Relaxed structures from a DFT study of an O vacancy near the interface of amorphous Al2O3 on amorphous In3GaZn2O8

They can include metastable forms and reference structures, such as a clean host or a free molecule. Learned potentials proposed many of the starting structures, and made any amorphous part.

A reaction's end (Al52Ga10H2In30O157Zn20), relaxed in r2SCAN:
271
Lattice="11 0 0 0 11 0 0 0 26.1985" pbc="T T T"
O 0.328 10.062 0.201
O 7.567 9.504 0.265
In 8.193 3.558 0.386
O 5.526 7.189 0.621
In 2.533 3.731 0.671
Zn 3.609 0.335 0.776
Zn 6.963 0.266 0.823
O 9.169 5.215 1.016
Ga 5.715 5.291 1.041
O 5.998 3.203 1.141
In 3.458 7.472 1.117
O 1.316 7.74 1.148
In 9.422 9.121 1.082
O 3.841 5.218 1.414
In 0.048 6.053 1.41
Zn 0.019 2.397 1.619
O 9.149 2.261 1.685
O 3.271 9.677 1.75
O 3.301 2.026 1.923
Zn 1.336 9.736 1.957
O 1.025 3.942 2.275
O 5.859 0.124 2.432
O 9.447 7.502 2.409
O 0.858 0.784 2.569
O 8.864 10.53 2.579
Zn 8.435 5.738 2.738
In 5.345 2.134 2.789
O 6.498 5.649 2.759
O 3.932 7.264 3.173
Zn 4.136 5.193 3.42
Ga 10.327 0.086 3.537
Ga 2.338 1.539 3.475
Zn 8.87 2.735 3.517
O 0.568 6.506 3.604
O 0.251 9.435 3.637
In 4.276 9.455 3.586
O 7.166 1.978 3.945
O 9.434 4.512 4.015
Ga 10.199 7.734 4.123
In 7.266 10.707 4.147
O 4.716 3.526 4.202
O 6.152 8.931 4.213
O 3.533 0.36 4.289
In 0.646 4.43 4.311
Zn 2.308 7.117 4.296
O 10.046 1.52 4.604
In 6.412 6.897 4.587
O 2.657 5.285 4.819
O 1.774 2.578 4.889
O 8.542 7.137 5.011
O 2.946 8.707 5.234
Zn 1.187 9.491 5.382
In 6.316 2.886 5.63
O 8.86 10.172 5.564
O 6.852 5.004 5.686
O 10.852 8.096 5.902
O 6.345 0.493 5.983
Zn 4.311 0.509 6.051
In 8.963 4.996 6.066
In 3.142 3.895 6.196
O 0.115 4.848 6.303
O 5.155 6.934 6.283
In 9.164 1.056 6.472
Zn 1.183 1.591 6.522
O 4.518 2.383 6.615
O 8.135 2.96 6.749
In 8.885 8.417 6.849
O 1.188 10.66 6.866
Zn 0.394 6.569 7.072
In 3.886 8.261 7.137
Zn 5.866 5.482 7.326
O 10.622 1.985 7.521
O 4.297 10.307 7.614
O 2.125 2.843 7.735
O 9.368 6.432 7.657
O 1.788 7.762 7.878
O 7.17 8.74 7.99
In 6.432 10.761 7.998
O 4.173 4.723 8.081
Ga 0.937 9.475 8.221
O 8.362 0.551 8.376
In 3.998 2.553 8.704
O 10.18 9.16 8.792
O 5.95 1.716 8.909
In 7.785 2.774 8.852
O 6.835 4.824 8.92
In 0.387 3.028 9.1
Zn 8.644 5.601 9.255
O 4.372 8.04 9.251
O 9.451 3.853 9.703
Zn 2.29 7.507 9.823
O 1.814 9.659 9.846
In 6.569 8.174 9.924
In 3.953 10.12 9.87
O 3.254 1.088 10.003
In 4.832 5.205 10.056
In 9.277 0.07 10.162
O 6.076 10.219 10.188
Ga 10.165 8.052 10.34
O 10.853 1.354 10.387
O 1.844 3.743 10.39
O 8.511 7.203 10.411
O 0.538 6.906 10.619
Zn 1.492 0.443 10.668
O 4.64 3.251 10.721
Zn 5.964 1.628 10.914
O 7.961 1.665 10.867
O 3.212 6.31 11.061
O 6.023 6.498 11.158
O 9.86 9.518 11.515
Ga 3.007 2.75 11.565
In 9.245 2.944 11.845
In 1.436 5.31 11.846
O 3.732 9.54 12.004
Zn 7.883 6.379 12.14
O 2.103 1.296 12.323
In 4.492 7.484 12.297
O 10.847 4.011 12.423
O 7.958 4.523 12.59
O 5.306 1.239 12.679
O 6.251 8.585 12.665
O 2.901 4.08 12.848
Zn 5.518 10.356 12.784
O 10.011 1.398 13.292
Ga 9.919 8.966 13.294
O 8.701 7.565 13.491
Ga 0.83 1.444 13.598
In 2.454 9.476 13.638
O 0.622 8.384 13.725
O 0.913 5.666 14.023
O 3.398 7.538 14.001
Ga 5.886 2.06 14.193
O 5.678 3.906 14.236
Al 10.954 4.228 14.15
Al 7.528 4.217 14.275
Zn 3.843 4.498 14.364
O 7.696 2.416 14.463
In 7.131 8.516 14.572
O 1.307 10.955 14.572
O 0.921 2.883 14.735
O 6.342 10.463 14.666
O 9.399 9.923 14.815
Al 0.746 7.098 14.944
O 9.437 4.5 15.024
In 9.137 1.078 15.205
O 7.274 5.71 15.345
O 3.06 9.397 15.715
Al 3.634 7.648 15.847
O 5.235 1.583 15.918
O 4.04 5.778 15.897
Al 8.964 5.975 15.948
O 10.202 7.26 15.856
O 5.611 7.694 15.933
O 1.914 6.902 16.222
Al 6.135 0.075 16.282
O 2.995 3.537 16.278
Al 9.757 8.965 16.307
Al 1.814 10.535 16.264
Al 5.761 5.865 16.38
Al 1.215 2.651 16.494
O 8.07 8.473 16.618
O 10.378 2.067 16.689
Al 2.362 5.204 16.685
O 7.819 0.404 16.787
O 2.051 1.154 16.875
Al 4.531 2.884 16.942
O 0.276 9.735 16.932
O 0.631 4.326 17.036
O 5.728 4.194 17.212
Al 9.77 3.59 17.393
O 5.483 9.866 17.392
O 8.88 5.175 17.531
Al 6.523 8.293 17.481
O 8.03 2.9 17.827
O 3.843 7.769 17.863
O 6.605 6.426 17.957
Al 7.251 4.472 18.111
O 2.577 10.276 18.217
Al 7.909 1.242 18.338
Al 4.073 9.423 18.344
O 4.195 2.057 18.444
O 2.531 5.317 18.441
Al 2.534 1.156 18.703
Al 0.815 9.639 18.669
O 1.412 2.586 18.807
Al 2.683 6.98 18.936
Al 1.094 4.386 19.085
O 6.457 0.647 19.166
O 10.185 3.512 19.19
O 1.304 8.021 19.158
O 6.8 8.579 19.239
O 10.126 9.117 19.264
O 9.316 0.904 19.366
Al 10.873 1.868 19.549
O 0.032 5.772 19.48
O 0.772 0.214 19.576
Al 7.187 6.845 19.68
O 7.473 4.772 19.87
Al 10.639 7.468 19.912
Al 5.059 1.603 19.96
Al 9.409 5.06 19.956
O 8.899 6.835 20.021
O 4.504 9.405 20.143
Al 6.362 10.037 20.285
Al 9.465 10.376 20.267
O 3.328 0.935 20.395
O 3.39 6.81 20.539
O 1.842 4.309 20.898
O 5.891 6.435 20.852
O 5.843 2.908 20.985
O 7.954 10.244 21.072
O 0.416 1.913 21.287
Al 6.12 4.697 21.332
Al 4.787 7.809 21.285
O 5.547 0.427 21.377
Al 0.944 0.195 21.477
Al 3.792 10.561 21.47
O 9.783 4.668 21.642
Al 2.9 5.53 21.642
O 0.098 7.488 21.633
O 2.101 9.837 21.579
O 10.401 10.406 21.744
O 6.13 8.839 21.956
Al 1.339 3.114 22.098
Al 6.468 1.735 22.311
O 4.322 4.681 22.329
Al 1.688 8.168 22.413
Al 0.039 5.793 22.51
O 3.623 8.158 22.642
O 8.113 2.358 22.701
Al 7.524 9.603 22.66
O 1.802 6.313 22.776
O 7.102 4.947 22.856
O 2.729 2.414 23.004
Al 8.75 4.202 23.023
O 0.605 4.066 23.343
O 3.969 10.921 23.289
O 0.997 0.424 23.439
Al 10.411 9.995 23.439
Al 4.088 3.401 23.549
O 8.934 8.906 23.487
O 7.001 0.11 23.561
O 5.538 2.401 23.694
O 9.74 5.895 23.76
Al 2.634 0.856 23.89
O 0.725 8.819 23.871
Al 6.312 5.911 24.214
Al 4.239 7.765 24.244
Al 8.512 1.535 24.25
Al 9.178 7.38 24.444
Al 5.39 10.793 24.353
O 9.8 0.339 24.557
O 9.297 3.385 24.616
H 2.649 5.521 24.663
H 3.382 5.471 24.805
O 5.376 9.098 24.829
O 7.495 7.125 24.888
Al 0.03 3.83 24.97
O 3.942 3.279 25.337
O 2.83 7.999 25.333
Al 0.508 0.598 25.353
O 6.432 4.673 25.533
O 2.328 0.587 25.563
O 7.424 1.807 25.641
Al 5.643 2.566 25.596
Al 1.014 8.399 25.617
O 5.176 0.744 25.84
O 10.241 7.755 25.799
O 0.44 2.317 25.857
Al 6.531 8.247 25.87
O 0.937 4.942 25.996

A reaction's end (Al52Ga10H2In30O157Zn20), relaxed in r2SCAN:
271
Lattice="11 0 0 0 11 0 0 0 26.1985" pbc="T T T"
O 7.555 9.517 0.238
O 0.32 10.194 0.231
In 8.257 3.514 0.329
In 2.546 3.772 0.626
O 5.64 7.149 0.624
Zn 3.535 0.353 0.752
Zn 6.914 0.248 0.85
O 9.248 5.19 0.955
In 3.498 7.469 0.983
O 5.998 3.186 1.123
Ga 5.746 5.264 1.051
O 1.371 7.746 1.09
In 9.389 9.174 1.139
O 3.885 5.196 1.429
In 0.104 6.08 1.38
Zn 0.019 2.472 1.603
O 9.146 2.267 1.705
O 3.271 9.731 1.765
O 3.304 2.064 1.911
Zn 1.356 9.762 1.962
O 1.037 4.006 2.253
O 9.428 7.51 2.416
O 5.85 0.136 2.458
O 0.854 0.844 2.563
O 8.844 10.572 2.603
Zn 8.478 5.72 2.67
In 5.332 2.156 2.795
O 6.549 5.616 2.759
O 3.926 7.298 3.082
Zn 4.12 5.217 3.406
Ga 10.338 0.138 3.517
Ga 2.346 1.567 3.464
Zn 8.855 2.758 3.528
O 0.574 6.542 3.58
O 0.24 9.469 3.612
In 4.296 9.468 3.556
O 7.154 1.994 3.95
O 9.447 4.532 4
Ga 10.192 7.745 4.12
O 4.712 3.557 4.215
Zn 2.324 7.151 4.223
O 6.167 8.927 4.196
In 7.261 10.719 4.171
O 3.534 0.385 4.283
In 0.655 4.465 4.293
O 10.037 1.542 4.614
In 6.442 6.892 4.563
O 2.659 5.327 4.814
O 1.776 2.609 4.876
O 8.552 7.149 5.032
O 2.964 8.717 5.205
Zn 1.203 9.5 5.352
In 6.319 2.898 5.639
O 8.849 10.179 5.584
O 6.866 5.009 5.687
O 10.863 8.118 5.889
Zn 4.302 0.515 6.045
O 6.338 0.501 5.988
In 8.971 5.015 6.054
In 3.157 3.909 6.165
O 0.117 4.861 6.289
O 5.176 6.949 6.261
In 9.167 1.06 6.478
Zn 1.19 1.607 6.503
O 4.517 2.389 6.612
O 8.147 2.967 6.75
O 1.216 10.669 6.841
In 8.89 8.427 6.855
Zn 0.407 6.583 7.051
In 3.893 8.265 7.113
Zn 5.873 5.5 7.316
O 10.639 1.949 7.538
O 4.296 10.31 7.609
O 2.125 2.87 7.715
O 9.387 6.446 7.659
O 1.797 7.774 7.862
O 7.176 8.751 8.004
In 6.428 10.767 7.999
O 4.182 4.737 8.069
Ga 0.947 9.489 8.197
O 8.356 0.559 8.378
In 3.991 2.568 8.693
In 7.781 2.781 8.848
O 10.19 9.175 8.783
O 5.945 1.724 8.903
O 6.841 4.833 8.912
In 0.392 3.036 9.088
Zn 8.651 5.608 9.244
O 4.371 8.045 9.241
O 9.454 3.858 9.692
Zn 2.301 7.507 9.804
O 1.81 9.673 9.831
In 6.569 8.183 9.931
In 3.944 10.127 9.857
O 3.247 1.101 9.997
In 4.842 5.208 10.043
In 9.283 0.074 10.152
O 6.062 10.229 10.196
Ga 10.174 8.057 10.326
O 10.843 1.374 10.404
O 1.849 3.744 10.379
O 8.519 7.208 10.408
O 0.55 6.914 10.611
Zn 1.483 0.451 10.659
O 4.642 3.256 10.716
Zn 5.962 1.632 10.907
O 7.959 1.665 10.864
O 3.217 6.308 11.05
O 6.029 6.498 11.153
O 9.867 9.519 11.509
Ga 3.008 2.744 11.552
In 9.259 2.937 11.824
In 1.442 5.311 11.833
O 3.726 9.535 11.997
Zn 7.891 6.366 12.126
O 2.102 1.293 12.319
In 4.492 7.483 12.284
O 10.854 4.01 12.408
O 7.96 4.511 12.579
O 5.304 1.237 12.673
O 6.252 8.584 12.653
O 2.897 4.072 12.842
Zn 5.518 10.354 12.764
O 10.009 1.398 13.295
Ga 9.917 8.959 13.284
O 8.699 7.557 13.485
Ga 0.829 1.435 13.593
In 2.453 9.463 13.631
O 0.618 8.375 13.728
O 0.916 5.657 14.02
O 3.405 7.524 13.996
Al 10.954 4.22 14.134
Ga 5.88 2.056 14.188
O 5.677 3.903 14.232
Al 7.532 4.207 14.264
Zn 3.848 4.508 14.343
O 7.688 2.407 14.472
In 7.126 8.505 14.561
O 1.308 10.945 14.567
O 0.915 2.876 14.733
O 6.333 10.447 14.659
O 9.396 9.914 14.809
Al 0.744 7.085 14.942
O 9.437 4.494 15.002
In 9.131 1.07 15.202
O 7.274 5.695 15.345
O 3.054 9.38 15.71
Al 3.633 7.633 15.841
O 5.226 1.569 15.91
O 4.039 5.761 15.895
Al 8.966 5.953 15.941
O 10.199 7.243 15.854
O 5.61 7.678 15.931
O 1.914 6.886 16.219
Al 6.125 0.059 16.273
O 2.985 3.521 16.284
Al 9.752 8.95 16.295
Al 1.807 10.517 16.256
Al 5.762 5.847 16.377
Al 1.208 2.639 16.487
O 8.066 8.463 16.614
O 10.371 2.055 16.694
Al 2.364 5.191 16.687
O 7.808 0.39 16.785
O 2.03 1.136 16.878
Al 4.522 2.867 16.935
O 0.271 9.714 16.929
O 0.628 4.306 17.058
O 5.722 4.175 17.215
Al 9.767 3.568 17.416
O 5.48 9.852 17.394
O 8.876 5.149 17.523
Al 6.522 8.279 17.475
O 8.023 2.876 17.841
O 3.851 7.75 17.866
O 6.606 6.408 17.96
Al 7.25 4.452 18.107
O 2.577 10.252 18.212
Al 7.901 1.216 18.34
Al 4.074 9.403 18.349
O 4.183 2.026 18.431
O 2.538 5.304 18.444
Al 2.517 1.128 18.697
Al 0.815 9.612 18.662
O 1.409 2.569 18.823
Al 2.699 6.964 18.946
Al 1.104 4.37 19.084
O 6.453 0.619 19.181
O 10.168 3.485 19.216
O 1.309 7.994 19.152
O 6.805 8.562 19.236
O 10.132 9.088 19.271
O 9.314 0.874 19.363
Al 10.871 1.844 19.549
O 0.023 5.74 19.474
O 0.781 0.195 19.565
Al 7.188 6.832 19.678
Al 5.041 1.566 19.937
O 7.47 4.746 19.87
Al 10.65 7.437 19.911
Al 9.412 5.043 19.98
O 8.899 6.814 20.035
O 4.5 9.38 20.154
Al 6.356 10.001 20.294
Al 9.456 10.346 20.265
O 3.323 0.902 20.39
O 3.4 6.8 20.556
O 1.857 4.302 20.897
O 5.907 6.421 20.869
O 5.825 2.88 20.956
O 7.947 10.221 21.082
O 0.423 1.89 21.287
Al 6.108 4.674 21.302
Al 4.786 7.779 21.332
O 5.529 0.395 21.389
Al 0.952 0.171 21.461
Al 3.784 10.533 21.478
O 0.137 7.42 21.619
O 2.1 9.805 21.589
O 9.77 4.664 21.686
Al 2.912 5.518 21.659
O 10.406 10.393 21.726
O 6.127 8.818 21.954
Al 1.371 3.085 22.085
Al 6.406 1.715 22.266
O 4.35 4.669 22.312
Al 1.667 8.134 22.426
O 8.106 2.169 22.646
Al 0.099 5.755 22.558
O 3.618 8.121 22.691
Al 7.532 9.544 22.657
O 7.187 4.8 22.784
O 1.856 6.293 22.825
Al 8.733 3.885 22.882
O 2.767 2.378 22.969
O 0.634 4.033 23.313
O 3.957 10.883 23.313
O 0.99 0.39 23.448
Al 10.43 10.013 23.428
Al 4.104 3.393 23.524
O 8.959 8.899 23.463
O 6.998 0.022 23.617
O 5.558 2.39 23.679
H 5.363 6.579 23.749
Al 2.623 0.845 23.898
O 10.038 5.961 23.947
O 0.65 8.768 23.856
Al 8.355 1.294 24.223
Al 6.663 5.76 24.193
Al 3.966 7.926 24.398
Al 5.366 10.705 24.384
O 9.778 0.317 24.542
O 9.243 3.456 24.54
Al 9.325 7.431 24.465
O 5.404 8.987 24.799
Al 10.955 4.021 24.926
O 7.618 7.102 24.856
O 3.984 3.389 25.293
H 3.723 6.521 25.261
Al 0.453 0.725 25.36
O 2.758 8.718 25.391
O 6.52 4.633 25.532
O 2.277 0.837 25.579
O 7.406 1.764 25.641
Al 5.637 2.556 25.592
Al 0.982 8.591 25.654
O 5.136 0.723 25.82
O 0.282 2.439 25.829
Al 6.602 8.196 25.844
O 10.233 7.9 25.883
O 1.025 5.003 25.954

A reaction's end (Al52Ga10H2In30O157Zn20), relaxed in r2SCAN:
271
Lattice="11 0 0 0 11 0 0 0 26.1985" pbc="T T T"
O 0.33 10.057 0.202
O 7.567 9.498 0.266
In 8.196 3.552 0.385
O 5.527 7.183 0.623
In 2.534 3.727 0.672
Zn 3.609 0.331 0.776
Zn 6.961 0.26 0.823
O 9.172 5.21 1.016
Ga 5.717 5.285 1.042
O 5.999 3.198 1.143
In 3.459 7.467 1.117
O 1.318 7.734 1.148
In 9.422 9.116 1.083
O 3.842 5.213 1.415
In 0.05 6.048 1.411
Zn 0.021 2.394 1.62
O 9.15 2.257 1.686
O 3.272 9.673 1.75
O 3.301 2.022 1.923
Zn 1.337 9.732 1.957
O 1.026 3.94 2.275
O 5.859 0.118 2.433
O 9.448 7.497 2.41
O 0.859 0.781 2.569
O 8.864 10.525 2.58
Zn 8.437 5.733 2.738
In 5.345 2.128 2.79
O 6.5 5.644 2.76
O 3.934 7.26 3.174
Zn 4.136 5.189 3.421
Ga 10.328 0.082 3.537
Ga 2.339 1.535 3.476
Zn 8.87 2.731 3.519
O 0.569 6.503 3.605
O 0.252 9.431 3.638
In 4.277 9.452 3.586
O 7.167 1.972 3.946
O 9.434 4.508 4.016
Ga 10.199 7.73 4.124
In 7.267 10.703 4.149
O 4.716 3.522 4.202
O 6.152 8.927 4.215
O 3.534 0.358 4.29
In 0.647 4.427 4.312
Zn 2.309 7.113 4.297
O 10.046 1.515 4.605
In 6.412 6.893 4.588
O 2.658 5.281 4.82
O 1.774 2.574 4.89
O 8.543 7.132 5.012
O 2.947 8.704 5.234
Zn 1.187 9.487 5.383
In 6.316 2.882 5.631
O 8.86 10.168 5.566
O 6.853 5 5.687
O 10.853 8.092 5.903
O 6.346 0.489 5.984
Zn 4.311 0.505 6.051
In 8.963 4.992 6.066
In 3.142 3.891 6.198
O 0.115 4.844 6.304
O 5.156 6.931 6.284
In 9.164 1.051 6.473
Zn 1.182 1.587 6.522
O 4.518 2.379 6.615
O 8.135 2.956 6.75
In 8.885 8.413 6.85
O 1.189 10.656 6.867
Zn 0.394 6.565 7.073
In 3.886 8.258 7.138
Zn 5.866 5.478 7.327
O 10.622 1.981 7.522
O 4.297 10.303 7.615
O 2.125 2.839 7.736
O 9.368 6.427 7.658
O 1.788 7.758 7.878
O 7.17 8.736 7.992
In 6.432 10.757 8
O 4.173 4.72 8.082
Ga 0.937 9.471 8.222
O 8.362 0.547 8.377
In 3.998 2.549 8.705
O 10.18 9.156 8.793
O 5.95 1.712 8.91
In 7.784 2.77 8.853
O 6.835 4.82 8.921
In 0.386 3.023 9.1
Zn 8.644 5.596 9.256
O 4.372 8.037 9.252
O 9.45 3.849 9.705
Zn 2.29 7.502 9.824
O 1.814 9.655 9.847
In 6.568 8.17 9.926
In 3.952 10.116 9.871
O 3.254 1.084 10.005
In 4.832 5.201 10.057
In 9.276 0.067 10.163
O 6.075 10.215 10.19
Ga 10.165 8.048 10.341
O 10.852 1.35 10.389
O 1.843 3.739 10.391
O 8.511 7.199 10.412
O 0.537 6.902 10.621
Zn 1.492 0.439 10.669
O 4.639 3.246 10.722
Zn 5.964 1.623 10.916
O 7.96 1.661 10.869
O 3.211 6.306 11.062
O 6.023 6.494 11.159
O 9.86 9.513 11.516
Ga 3.006 2.746 11.565
In 9.245 2.94 11.847
In 1.435 5.306 11.847
O 3.732 9.536 12.005
Zn 7.883 6.375 12.141
O 2.102 1.292 12.324
In 4.492 7.48 12.297
O 10.847 4.007 12.425
O 7.959 4.519 12.592
O 5.306 1.234 12.68
O 6.251 8.58 12.667
O 2.901 4.076 12.849
Zn 5.517 10.351 12.786
O 10.01 1.393 13.293
Ga 9.918 8.962 13.295
O 8.701 7.56 13.493
Ga 0.829 1.439 13.599
In 2.453 9.471 13.639
O 0.621 8.379 13.727
O 0.912 5.662 14.026
O 3.398 7.533 14.002
Ga 5.885 2.056 14.194
O 5.678 3.902 14.238
Al 10.954 4.223 14.152
Al 7.527 4.213 14.277
Zn 3.843 4.494 14.365
O 7.695 2.411 14.465
In 7.131 8.512 14.573
O 1.307 10.95 14.573
O 0.921 2.879 14.736
O 6.342 10.458 14.667
O 9.398 9.918 14.816
Al 0.746 7.093 14.946
O 9.438 4.495 15.028
In 9.137 1.074 15.207
O 7.274 5.705 15.348
O 3.059 9.393 15.716
Al 3.633 7.644 15.849
O 5.235 1.578 15.919
O 4.04 5.774 15.898
O 10.202 7.255 15.858
O 5.611 7.69 15.934
Al 8.964 5.971 15.951
O 1.913 6.897 16.224
Al 6.135 0.07 16.284
O 2.995 3.533 16.279
Al 9.756 8.961 16.308
Al 1.814 10.53 16.265
Al 5.761 5.86 16.382
Al 1.215 2.646 16.495
O 8.069 8.468 16.62
O 10.377 2.062 16.689
Al 2.362 5.199 16.687
O 7.819 0.399 16.789
O 2.05 1.15 16.876
Al 4.53 2.879 16.943
O 0.276 9.73 16.933
O 0.631 4.321 17.038
O 5.727 4.189 17.214
Al 9.769 3.585 17.394
O 5.483 9.861 17.393
O 8.88 5.17 17.534
Al 6.523 8.289 17.482
O 8.03 2.895 17.828
O 3.843 7.764 17.864
O 6.604 6.422 17.959
Al 7.251 4.467 18.113
O 2.577 10.272 18.218
Al 7.908 1.238 18.34
Al 4.073 9.419 18.346
O 4.195 2.052 18.444
O 2.531 5.312 18.442
Al 2.534 1.151 18.704
Al 0.815 9.635 18.67
O 1.412 2.581 18.809
Al 2.683 6.975 18.937
Al 1.094 4.381 19.086
O 6.456 0.643 19.168
O 10.185 3.507 19.19
O 1.303 8.016 19.158
O 6.8 8.575 19.241
O 10.126 9.112 19.265
O 9.316 0.9 19.367
O 0.031 5.767 19.48
O 0.772 0.21 19.578
Al 10.873 1.863 19.55
Al 7.186 6.841 19.681
O 7.473 4.767 19.872
Al 10.639 7.463 19.913
Al 5.059 1.599 19.961
Al 9.409 5.056 19.957
O 8.899 6.831 20.022
O 4.504 9.401 20.144
Al 6.362 10.033 20.287
Al 9.466 10.371 20.268
O 3.329 0.93 20.396
O 3.391 6.805 20.54
O 1.842 4.304 20.899
O 5.891 6.432 20.854
O 5.843 2.904 20.984
O 7.954 10.24 21.074
O 0.416 1.908 21.288
Al 6.121 4.693 21.332
Al 4.787 7.805 21.287
O 5.547 0.423 21.379
Al 0.944 0.191 21.479
Al 3.792 10.556 21.472
O 9.782 4.664 21.643
Al 2.9 5.525 21.643
O 0.098 7.483 21.633
O 2.101 9.832 21.579
O 10.4 10.401 21.745
O 6.13 8.836 21.957
Al 1.339 3.11 22.099
Al 6.467 1.733 22.31
O 4.322 4.676 22.33
Al 1.688 8.163 22.414
Al 0.039 5.788 22.51
O 3.623 8.153 22.643
O 8.113 2.352 22.701
Al 7.525 9.598 22.661
O 1.802 6.309 22.776
O 7.102 4.941 22.857
O 2.73 2.41 23.005
Al 8.75 4.195 23.024
O 0.605 4.062 23.343
O 3.969 10.917 23.291
O 0.997 0.419 23.44
Al 10.411 9.99 23.441
O 8.935 8.9 23.488
O 7.004 0.105 23.564
Al 4.088 3.397 23.55
O 5.538 2.397 23.695
O 9.742 5.89 23.761
Al 2.634 0.852 23.891
O 0.726 8.814 23.872
Al 8.508 1.524 24.249
Al 6.312 5.905 24.215
Al 4.24 7.76 24.245
Al 9.178 7.374 24.446
Al 5.391 10.789 24.354
O 9.8 0.333 24.557
O 9.297 3.38 24.616
H 2.649 5.51 24.656
H 3.382 5.465 24.799
O 5.377 9.094 24.83
O 7.495 7.119 24.89
Al 0.03 3.826 24.97
O 3.943 3.275 25.338
O 2.832 7.994 25.333
Al 0.508 0.593 25.354
O 6.433 4.666 25.533
O 2.327 0.583 25.564
O 7.425 1.802 25.643
Al 5.644 2.563 25.597
Al 1.015 8.393 25.618
O 5.177 0.74 25.841
O 10.242 7.75 25.8
O 0.439 2.313 25.858
Al 6.531 8.241 25.87
O 0.939 4.937 25.996
